Relaxed structures: Fm-3m Au(111) on R-3 CaMgC2O6(21-34)

10 cells of Au(111) on 1 of CaMgC2O6(21-34), with [10-1] along [01-1-1]; the film is strained by +3.1% and −4.7% in the plane and +1.1% along its normal. The learned potential PET-MAD placed the film on the substrate, for up to three pairs of terminations. DFT then relaxed up to 6 Å on each side of the interface, with the rest of the substrate held and the rest of the film rigid, and the same atoms of each slab alone.

The strained slab of Fm-3m Au(111) alone (Au50), relaxed in r2SCAN+rVV10:
50
Lattice="5.9474 0 0 -2.0748 12.0924 0 0 0 23.04" pbc="T T F"
Au 1.658 0.317 6.73
Au 4.631 0.318 6.73
Au 0.054 2.736 6.73
Au 3.027 2.736 6.73
Au 1.424 5.154 6.73
Au 4.397 5.154 6.73
Au -0.181 7.572 6.73
Au 2.793 7.572 6.73
Au 1.188 9.991 6.73
Au 4.161 9.991 6.73
Au 0.175 1.069 9.144
Au 3.149 1.069 9.144
Au 1.545 3.487 9.144
Au 4.519 3.487 9.144
Au -0.059 5.905 9.144
Au 2.915 5.905 9.144
Au 1.31 8.324 9.144
Au 4.284 8.324 9.144
Au -0.295 10.743 9.144
Au 2.679 10.743 9.144
Au 1.664 1.83 11.521
Au 4.638 1.83 11.521
Au 0.059 4.248 11.521
Au 3.033 4.248 11.521
Au 1.429 6.667 11.521
Au 4.402 6.667 11.521
Au -0.176 9.085 11.521
Au 2.798 9.085 11.521
Au -1.78 11.504 11.521
Au 1.193 11.504 11.521
Au 1.747 0.208 13.92
Au 4.721 0.208 13.92
Au 0.142 2.626 13.92
Au 3.116 2.626 13.92
Au 1.512 5.045 13.92
Au 4.486 5.045 13.92
Au -0.093 7.463 13.92
Au 2.881 7.463 13.92
Au 1.277 9.882 13.92
Au 4.25 9.882 13.92
Au 0.233 0.999 16.382
Au 3.207 0.999 16.382
Au 1.602 3.417 16.382
Au 4.576 3.417 16.382
Au -0.002 5.836 16.382
Au 2.972 5.836 16.382
Au 1.367 8.254 16.382
Au 4.341 8.254 16.382
Au -0.237 10.673 16.382
Au 2.736 10.673 16.382
